Relaxed structures from a DFT study of O on C's site in SiC (P63mc)

They can include metastable forms and reference structures, such as a clean host or a free molecule. Learned potentials proposed many of the starting structures, and made any amorphous part.

A periodic cell (C79OSi80), relaxed in HSE06:
160
Lattice="-6.1558 10.6622 0 7.6948 -2.6655 -10.0772 -12.3116 -5.3311 0" pbc="T T T"
Si -0.006 -5.331 -10.075
Si 1.545 -2.672 -10.074
Si -3.071 -0.002 -10.066
Si 0.019 -0.013 -10.053
Si -7.698 2.671 -10.075
Si -1.519 2.656 -10.068
Si 1.563 2.656 -10.051
Si 0.01 5.327 -10.061
C -6.17 -5.327 -8.209
C -3.09 -5.323 -8.197
C -7.696 -2.662 -8.19
C -4.627 -2.651 -8.209
C -1.533 -2.661 -8.203
C 1.54 -2.671 -8.185
C 4.619 -2.671 -8.19
C -9.236 0.004 -8.187
C -6.161 0.01 -8.194
C -3.08 0 -8.179
C 0.007 -0.006 -8.169
C 3.076 -0.002 -8.189
C -10.775 2.658 -8.206
C -7.7 2.678 -8.18
C -4.611 2.671 -8.203
C -1.544 2.669 -8.179
C 1.547 2.66 -8.169
C -6.165 5.33 -8.179
C -3.079 5.321 -8.201
C 0 5.335 -8.173
Si -4.643 -6.227 -7.602
Si -0.002 -3.555 -7.555
Si -6.16 -3.55 -7.571
Si -3.085 -3.527 -7.599
Si -7.697 -0.883 -7.56
Si -4.624 -0.877 -7.564
Si -1.54 -0.893 -7.55
Si 4.609 -0.892 -7.567
Si -9.237 1.781 -7.557
Si -6.156 1.788 -7.563
Si -3.078 1.778 -7.554
Si 0.001 1.774 -7.551
Si 3.082 1.773 -7.551
Si -4.619 4.441 -7.559
Si -1.538 4.443 -7.551
Si 1.54 4.443 -7.55
Si -3.076 7.101 -7.562
Si 1.542 -0.894 -7.549
Si -7.712 4.455 -7.546
Si 0.003 7.111 -7.549
C -7.717 -6.221 -5.675
C -9.237 -3.555 -5.659
C -6.168 -3.546 -5.674
C -3.101 -3.506 -5.726
C -10.772 -0.886 -5.657
C -7.7 -0.879 -5.665
C -4.631 -0.868 -5.673
C -1.545 -0.907 -5.651
C 1.533 -0.897 -5.658
C -9.235 1.788 -5.661
C -6.161 1.797 -5.668
C -3.076 1.774 -5.66
C -0.003 1.77 -5.657
C -10.827 4.439 -5.73
C -4.624 4.44 -5.663
C -1.536 4.446 -5.657
C -6.161 7.102 -5.66
C -3.076 7.103 -5.665
C -12.301 1.791 -5.65
C -7.752 4.48 -5.613
Si -9.352 5.398 -5.188
Si -6.193 -5.326 -5.063
Si -4.639 -2.636 -5.061
Si -7.705 -2.657 -5.041
Si -1.553 -2.695 -5.029
Si -12.306 0.011 -5.035
Si -9.236 0.01 -5.037
Si -6.165 0.017 -5.042
Si -3.08 -0.006 -5.039
Si -0.009 -0.013 -5.036
Si 3.064 -0.002 -5.04
Si -13.85 2.668 -5.039
Si -10.759 2.695 -5.03
Si -7.703 2.677 -5.026
Si -4.612 2.664 -5.037
Si -1.537 2.665 -5.037
Si 1.535 2.665 -5.038
Si -6.161 5.333 -5.023
Si -3.077 5.329 -5.036
Si -4.618 7.988 -5.037
O -9.745 5.605 -3.573
C -9.262 -5.333 -3.152
C -10.78 -2.67 -3.15
C -7.713 -2.653 -3.152
C -4.66 -2.615 -3.166
C -6.155 0.008 -3.152
C -3.07 -0.028 -3.15
C -13.837 2.676 -3.15
C -12.39 5.346 -3.167
C -12.284 0.032 -3.148
C -9.229 0.015 -3.149
C -0.019 -0.038 -3.148
C -7.64 2.639 -3.149
C -4.582 2.644 -3.15
C -1.524 2.664 -3.15
C -10.687 2.774 -3.134
C -6.086 5.297 -3.145
C -3.051 5.329 -3.15
C -7.736 7.863 -3.134
C -4.614 7.982 -3.149
Si -10.916 6.298 -2.6
Si -10.796 -4.456 -2.521
Si -7.745 -4.432 -2.521
Si -12.302 -1.762 -2.523
Si -9.247 -1.767 -2.522
Si -6.181 -1.751 -2.52
Si -3.078 -1.815 -2.52
Si -13.834 0.899 -2.524
Si -10.739 0.95 -2.521
Si -7.683 0.888 -2.517
Si -4.603 0.871 -2.519
Si -1.539 0.876 -2.523
Si -6.11 3.528 -2.519
Si -15.391 3.555 -2.518
Si -12.291 3.578 -2.521
Si -3.059 3.551 -2.522
Si -4.588 6.21 -2.514
Si -6.184 8.823 -2.521
Si -9.04 3.646 -2.424
Si -7.659 6.008 -2.418
C -10.745 6.202 -0.701
C -10.777 -4.443 -0.627
C -12.312 -1.771 -0.63
C -9.235 -1.774 -0.627
C -6.157 -1.783 -0.624
C -13.848 0.896 -0.631
C -10.765 0.898 -0.628
C -7.682 0.884 -0.623
C -4.61 0.879 -0.623
C -1.539 0.884 -0.63
C -9.213 3.534 -0.559
C -6.145 3.548 -0.619
C -15.39 3.559 -0.622
C -12.303 3.555 -0.627
C -3.076 3.555 -0.629
C -13.853 6.222 -0.626
C -7.662 6.214 -0.553
C -4.605 6.216 -0.619
C -9.226 8.873 -0.625
C -6.156 8.873 -0.628
Si -10.775 -2.663 -0.01
Si -15.382 0.001 -0.002
Si -12.311 0.01 -0.017
Si -9.226 0.006 -0.009
Si -3.073 -0.01 -0.003
Si -13.848 2.672 -0.006
Si -4.61 2.659 -0.001
Si -1.541 2.666 -0.015
Si -12.303 5.329 -0.021
Si -10.764 7.986 -0.019
Si -4.615 7.994 0
Si -6.158 10.652 -0.014

A periodic cell (C79OSi80, charge +1, net moment 1 μB), relaxed in HSE06:
160
Lattice="-6.1558 10.6622 0 7.6948 -2.6655 -10.0772 -12.3116 -5.3311 0" pbc="T T T"
Si -0.001 -5.329 -10.076
Si 1.538 -2.666 -10.073
Si 4.626 -2.67 -10.065
Si 3.077 0 -10.075
Si -7.696 2.673 -10.072
Si 3.073 5.331 -10.073
C -6.156 -5.33 -8.189
C -3.08 -5.33 -8.19
C -7.693 -2.667 -8.188
C -4.617 -2.663 -8.191
C -1.542 -2.664 -8.19
C 1.541 -2.664 -8.185
C -9.23 -0.005 -8.184
C -6.154 0.001 -8.191
C -3.078 0.003 -8.191
C -0.003 0.001 -8.191
C 3.08 -0.006 -8.186
C -10.756 2.663 -8.187
C -7.687 2.67 -8.186
C -4.614 2.668 -8.19
C -1.538 2.667 -8.192
C 1.542 2.657 -8.192
C -6.157 5.334 -8.186
C -3.079 5.334 -8.186
C 0.009 5.317 -8.187
C 4.648 -2.684 -8.132
Si -4.618 -6.215 -7.571
Si -6.154 -3.552 -7.558
Si -3.081 -3.552 -7.56
Si -0.005 -3.552 -7.555
Si -7.686 -0.892 -7.558
Si -4.616 -0.886 -7.558
Si -1.542 -0.887 -7.558
Si 1.535 -0.887 -7.557
Si -9.209 1.77 -7.564
Si -6.148 1.777 -7.558
Si -3.078 1.779 -7.56
Si 0 1.775 -7.56
Si 3.081 1.773 -7.557
Si -7.694 4.446 -7.558
Si -4.62 4.443 -7.556
Si -1.545 4.441 -7.571
Si 1.556 4.424 -7.563
Si 0.053 7.077 -7.63
Si 4.619 -0.883 -7.549
Si -3.085 7.105 -7.548
O -11.957 1.577 -5.835
C -7.716 -6.181 -5.659
C -6.155 -3.56 -5.663
C -3.094 -3.565 -5.665
C -9.237 -3.546 -5.663
C -10.751 -0.905 -5.666
C -7.682 -0.894 -5.663
C -4.613 -0.887 -5.663
C -1.547 -0.889 -5.662
C 1.526 -0.881 -5.661
C -9.199 1.766 -5.667
C -6.143 1.776 -5.663
C -3.071 1.79 -5.664
C -0.002 1.784 -5.664
C -10.799 4.407 -5.676
C -7.698 4.44 -5.663
C -4.616 4.445 -5.661
C -1.524 4.485 -5.675
C -6.18 7.11 -5.661
C -3.131 7.108 -5.659
Si -6.164 -5.331 -5.032
Si -7.692 -2.669 -5.037
Si -4.621 -2.664 -5.037
Si -1.557 -2.667 -5.038
Si -9.21 -0.013 -5.035
Si -6.147 0 -5.035
Si -3.077 0.006 -5.038
Si -0.012 0.004 -5.037
Si 3.054 0.019 -5.03
Si -10.687 2.663 -5.05
Si -7.669 2.666 -5.037
Si -4.612 2.669 -5.036
Si -1.534 2.676 -5.039
Si 1.543 2.654 -5.036
Si -9.238 5.322 -5.041
Si -6.16 5.335 -5.038
Si -3.087 5.341 -5.032
Si 0.04 5.266 -5.049
Si -4.656 8.009 -5.03
Si -1.762 8.121 -4.929
C -12.311 0.033 -3.186
C -9.23 -0.001 -3.151
C -10.798 2.649 -3.188
C -7.696 2.664 -3.151
C -1.542 2.677 -3.152
C -12.317 5.33 -3.15
C -9.243 5.327 -3.155
C -9.246 -5.32 -3.142
C -10.777 -2.658 -3.15
C -7.696 -2.665 -3.149
C -4.621 -2.664 -3.148
C -6.153 0.002 -3.145
C -3.079 0.004 -3.147
C -0.008 0.006 -3.146
C -13.886 2.687 -3.092
C -4.618 2.667 -3.146
C -6.16 5.331 -3.15
C -3.081 5.338 -3.15
C -7.706 7.997 -3.148
C -4.633 8.002 -3.142
Si -10.782 -4.434 -2.514
Si -7.701 -4.439 -2.515
Si -12.315 -1.769 -2.53
Si -9.233 -1.778 -2.517
Si -6.158 -1.775 -2.516
Si -3.084 -1.774 -2.517
Si -13.862 0.899 -2.518
Si -10.766 0.886 -2.521
Si -7.691 0.888 -2.516
Si -4.614 0.889 -2.511
Si -1.544 0.894 -2.518
Si -15.423 3.574 -2.492
Si -12.324 3.559 -2.519
Si -9.237 3.552 -2.532
Si -6.157 3.555 -2.517
Si -3.083 3.559 -2.517
Si -10.778 6.222 -2.519
Si -7.7 6.218 -2.523
Si -4.626 6.225 -2.516
Si -6.17 8.888 -2.517
C -10.775 -4.436 -0.62
C -12.315 -1.766 -0.634
C -9.235 -1.775 -0.624
C -6.158 -1.776 -0.622
C -13.852 0.891 -0.628
C -10.775 0.891 -0.632
C -7.694 0.888 -0.623
C -4.61 0.884 -0.607
C -1.539 0.892 -0.618
C -15.405 3.564 -0.605
C -12.313 3.555 -0.629
C -9.242 3.55 -0.637
C -6.157 3.551 -0.624
C -3.081 3.557 -0.624
C -13.852 6.221 -0.622
C -10.775 6.222 -0.625
C -7.697 6.215 -0.626
C -4.619 6.221 -0.622
C -9.235 8.886 -0.617
C -6.161 8.886 -0.621
Si -10.775 -2.658 -0.004
Si -12.315 0.007 -0.001
Si -9.234 0.002 -0.002
Si 0.003 0.003 -0.012
Si -13.856 2.67 -0.003
Si -10.777 2.667 -0.002
Si -7.698 2.665 -0.004
Si -1.542 2.673 -0.005
Si -12.313 5.333 -0.002
Si -9.238 5.329 -0.007
Si -6.156 5.327 -0.004
Si -3.08 5.333 0
Si -10.778 7.998 -0.001
Si -7.696 7.99 -0.014

A periodic cell (C79OSi80, charge +2), relaxed in HSE06:
160
Lattice="-6.1558 10.6622 0 7.6948 -2.6655 -10.0772 -12.3116 -5.3311 0" pbc="T T T"
C -6.153 -5.329 -8.191
C -3.079 -5.333 -8.19
C -7.691 -2.666 -8.191
C -4.614 -2.665 -8.192
C -1.537 -2.667 -8.19
C 1.542 -2.667 -8.187
C 4.622 -2.668 -8.166
C -9.229 -0.002 -8.191
C -6.153 -0.001 -8.192
C -3.075 0 -8.191
C 0.001 -0.001 -8.19
C 3.081 -0.001 -8.188
C -10.774 2.662 -8.168
C -7.696 2.663 -8.19
C -4.617 2.663 -8.19
C -1.537 2.665 -8.189
C 1.541 2.666 -8.188
C -6.156 5.329 -8.189
C -3.078 5.329 -8.188
C 0.002 5.334 -8.167
Si 0.002 7.107 -7.682
Si -4.616 -6.207 -7.568
Si -3.076 -3.553 -7.561
Si 0 -3.557 -7.561
Si -6.152 -3.548 -7.561
Si -7.686 -0.891 -7.561
Si -4.613 -0.888 -7.559
Si -1.538 -0.89 -7.559
Si 1.538 -0.889 -7.561
Si 4.62 -0.875 -7.568
Si -9.221 1.768 -7.568
Si -6.153 1.774 -7.561
Si -3.079 1.775 -7.561
Si 0.001 1.774 -7.561
Si 3.083 1.778 -7.563
Si -7.693 4.442 -7.562
Si -4.621 4.438 -7.56
Si -1.55 4.435 -7.568
Si 1.554 4.435 -7.568
Si -3.088 7.099 -7.567
C -7.676 -6.231 -5.669
C -9.228 -3.553 -5.666
C -6.153 -3.555 -5.665
C -3.079 -3.559 -5.665
C -10.772 -0.87 -5.669
C -7.693 -0.889 -5.665
C -4.615 -0.888 -5.665
C -1.538 -0.891 -5.664
C 1.543 -0.89 -5.664
O -12.31 1.776 -5.663
C -9.252 1.767 -5.669
C -6.16 1.774 -5.666
C -3.077 1.782 -5.665
C 0.002 1.778 -5.664
C -10.788 4.429 -5.669
C -7.696 4.44 -5.665
C -4.615 4.441 -5.664
C -1.534 4.462 -5.669
C -6.149 7.105 -5.665
C -3.056 7.099 -5.669
Si -6.153 -5.316 -5.028
Si -7.689 -2.664 -5.036
Si -4.613 -2.663 -5.038
Si -1.537 -2.667 -5.039
Si -9.219 -0.008 -5.028
Si -6.151 -0.002 -5.037
Si -3.076 -0.001 -5.039
Si -0.002 -0.004 -5.039
Si 3.068 0.005 -5.035
Si -10.677 2.719 -5.004
Si -7.683 2.67 -5.035
Si -4.619 2.663 -5.037
Si -1.539 2.652 -5.036
Si 1.54 2.651 -5.035
Si 0.002 5.221 -5.005
Si -9.221 5.336 -5.035
Si -6.154 5.33 -5.037
Si -3.089 5.322 -5.029
Si -4.626 8.002 -5.036
Si -1.631 8.05 -5.005
C -9.23 -5.332 -3.151
C -10.77 -2.665 -3.151
C -7.692 -2.666 -3.151
C -12.309 0.017 -3.166
C -13.833 2.656 -3.166
C -10.786 2.656 -3.165
C -7.696 2.663 -3.151
C -1.538 2.667 -3.152
C -9.234 5.329 -3.151
C -3.078 5.329 -3.15
C -4.613 7.994 -3.152
C -4.614 -2.666 -3.15
C -9.23 -0.002 -3.15
C -6.153 -0.001 -3.149
C -3.076 0 -3.149
C 0.002 -0.001 -3.15
C -4.617 2.663 -3.149
C -12.31 5.333 -3.15
C -6.156 5.329 -3.149
C -7.693 7.995 -3.15
Si -10.774 -4.445 -2.518
Si -7.693 -4.438 -2.515
Si -12.31 -1.79 -2.519
Si -9.227 -1.781 -2.515
Si -6.153 -1.777 -2.518
Si -3.076 -1.777 -2.522
Si -13.861 0.881 -2.515
Si -10.758 0.881 -2.513
Si -7.687 0.886 -2.515
Si -4.614 0.886 -2.519
Si -1.538 0.885 -2.522
Si -3.081 3.549 -2.517
Si -15.398 3.559 -2.519
Si -12.309 3.567 -2.514
Si -9.221 3.559 -2.517
Si -6.153 3.553 -2.517
Si -10.769 6.225 -2.516
Si -7.692 6.22 -2.518
Si -4.621 6.216 -2.517
Si -6.156 8.884 -2.522
C -10.772 -4.444 -0.62
C -12.309 -1.773 -0.63
C -9.232 -1.778 -0.624
C -6.154 -1.778 -0.624
C -13.848 0.888 -0.631
C -10.771 0.888 -0.63
C -7.692 0.887 -0.624
C -4.614 0.887 -0.618
C -1.536 0.889 -0.622
C -15.383 3.551 -0.63
C -12.31 3.552 -0.63
C -9.236 3.551 -0.629
C -6.156 3.552 -0.623
C -3.077 3.553 -0.625
C -13.849 6.219 -0.625
C -10.772 6.219 -0.624
C -7.694 6.219 -0.618
C -4.615 6.218 -0.625
C -9.232 8.884 -0.622
C -6.153 8.883 -0.623
Si -10.769 -2.663 -0.003
Si -7.693 -2.666 -0.001
Si -12.309 0.002 -0.001
Si -9.23 -0.002 -0.001
Si -6.156 -0.003 -0.002
Si -3.076 -0.001 -0.017
Si 0.001 -0.001 -0.017
Si -13.846 2.664 -0.001
Si -10.772 2.664 0
Si -7.693 2.662 -0.002
Si -4.616 2.666 -0.003
Si -1.538 2.67 -0.007
Si -15.384 5.33 -0.003
Si -12.311 5.332 -0.001
Si -9.236 5.33 -0.003
Si -6.153 5.328 -0.002
Si -3.077 5.33 -0.003
Si -10.775 7.994 -0.005
Si -7.693 7.996 -0.017
Si -4.611 7.992 -0.007

A periodic cell (C79OSi80, charge +1, net moment 1 μB), relaxed in HSE06:
160
Lattice="-6.1558 10.6622 0 7.6948 -2.6655 -10.0772 -12.3116 -5.3311 0" pbc="T T T"
Si 1.564 2.669 -10.06
Si 0.012 5.355 -10.061
C -6.164 -5.328 -8.195
C -3.085 -5.33 -8.187
C -7.695 -2.663 -8.189
C -4.616 -2.665 -8.184
C -1.544 -2.665 -8.184
C 1.534 -2.664 -8.194
C 4.612 -2.665 -8.195
C -9.234 0.003 -8.19
C -6.157 0.003 -8.191
C -3.077 0.005 -8.199
C -0.007 0.006 -8.202
C 3.073 0.003 -8.194
C -10.777 2.666 -8.193
C -7.697 2.671 -8.184
C -4.615 2.669 -8.199
C -1.539 2.668 -8.202
C 1.543 2.667 -8.181
C -6.162 5.332 -8.184
C -3.08 5.327 -8.202
C -0.001 5.338 -8.182
Si -4.632 -6.223 -7.578
Si -6.16 -3.552 -7.563
Si -3.081 -3.556 -7.558
Si -0.002 -3.551 -7.559
Si -7.696 -0.886 -7.56
Si -4.618 -0.885 -7.563
Si -1.542 -0.884 -7.563
Si 1.534 -0.885 -7.566
Si 4.608 -0.888 -7.566
Si -9.238 1.778 -7.563
Si -6.156 1.78 -7.563
Si -3.078 1.78 -7.563
Si 0 1.78 -7.562
Si 3.08 1.777 -7.556
Si -7.702 4.447 -7.559
Si -4.619 4.444 -7.563
Si -1.541 4.445 -7.563
Si 1.539 4.446 -7.557
Si -3.082 7.108 -7.567
Si -0.007 7.112 -7.56
C -7.708 -6.222 -5.671
C -9.236 -3.553 -5.663
C -6.161 -3.555 -5.666
C -10.775 -0.886 -5.665
C -7.697 -0.886 -5.666
C -4.618 -0.888 -5.666
C -1.544 -0.888 -5.668
C 1.532 -0.886 -5.671
C -12.323 1.774 -5.668
C -9.24 1.778 -5.666
C -6.159 1.782 -5.666
C -3.082 1.778 -5.669
C -0.004 1.78 -5.669
C -10.799 4.432 -5.679
C -4.623 4.444 -5.668
C -1.544 4.441 -5.67
C -6.16 7.11 -5.663
C -3.084 7.106 -5.672
C -3.085 -3.57 -5.634
C -7.716 4.451 -5.634
Si -6.181 -5.332 -5.056
Si -10.789 2.651 -5.055
Si -9.278 5.31 -5.119
Si -7.701 -2.663 -5.044
Si -4.628 -2.662 -5.049
Si -1.534 -2.661 -5.04
Si -9.237 -0.001 -5.044
Si -6.159 0.002 -5.045
Si -3.08 0.002 -5.042
Si -0.002 0.005 -5.043
Si 3.068 0.002 -5.044
Si -7.7 2.66 -5.049
Si -4.619 2.669 -5.042
Si -1.543 2.666 -5.043
Si 1.536 2.668 -5.043
Si -6.153 5.339 -5.04
Si -3.079 5.332 -5.044
Si -0.006 5.327 -5.044
Si -4.617 8.001 -5.044
Si -1.549 7.995 -5.046
O -9.535 5.161 -3.281
C -9.24 -5.327 -3.154
C -10.771 -2.657 -3.153
C -7.695 -2.663 -3.154
C -4.6 -2.692 -3.159
C -12.313 -0.003 -3.155
C -9.233 0.006 -3.154
C -6.156 0.004 -3.154
C -3.081 -0.001 -3.153
C 0.006 0.019 -3.155
C -13.858 2.664 -3.156
C -10.794 2.654 -3.162
C -7.712 2.7 -3.16
C -4.622 2.669 -3.154
C -1.543 2.666 -3.154
C -12.336 5.324 -3.163
C -6.111 5.332 -3.157
C -3.063 5.333 -3.156
C -7.676 8.041 -3.157
C -4.61 8.005 -3.155
Si -10.772 -4.43 -2.522
Si -7.714 -4.437 -2.522
Si -12.314 -1.777 -2.523
Si -9.234 -1.771 -2.521
Si -6.16 -1.779 -2.519
Si -3.07 -1.772 -2.518
Si -13.845 0.887 -2.521
Si -10.78 0.874 -2.522
Si -7.701 0.893 -2.519
Si -4.616 0.893 -2.521
Si -1.539 0.892 -2.523
Si -12.333 3.545 -2.524
Si -9.274 3.487 -2.527
Si -15.39 3.56 -2.521
Si -6.151 3.565 -2.518
Si -3.078 3.558 -2.523
Si -10.854 6.224 -2.527
Si -4.586 6.231 -2.517
Si -6.134 8.913 -2.518
Si -7.461 6.358 -2.426
C -9.237 3.578 -0.662
C -10.757 6.21 -0.662
C -10.77 -4.435 -0.625
C -12.312 -1.773 -0.626
C -9.233 -1.772 -0.625
C -6.155 -1.777 -0.628
C -13.847 0.891 -0.625
C -10.772 0.894 -0.628
C -7.697 0.896 -0.628
C -4.618 0.892 -0.628
C -1.539 0.892 -0.628
C -15.389 3.56 -0.625
C -12.316 3.555 -0.633
C -6.155 3.564 -0.629
C -3.079 3.558 -0.629
C -13.849 6.223 -0.628
C -7.668 6.238 -0.592
C -4.606 6.225 -0.625
C -9.228 8.887 -0.629
C -6.15 8.896 -0.626
Si -12.31 -5.323 -0.004
Si -10.774 -2.66 -0.005
Si -7.697 -2.663 0
Si -15.384 0.002 -0.001
Si -12.311 0.002 -0.001
Si -9.235 0.003 0
Si -6.156 0.004 -0.004
Si -3.078 0.006 -0.005
Si -16.926 2.671 -0.001
Si -13.855 2.666 -0.002
Si -10.781 2.67 -0.009
Si -7.69 2.674 -0.012
Si -4.615 2.669 -0.005
Si -1.542 2.669 -0.008
Si -15.391 5.336 -0.001
Si -12.315 5.327 -0.009
Si -9.221 5.342 -0.009
Si -10.767 8.002 -0.013
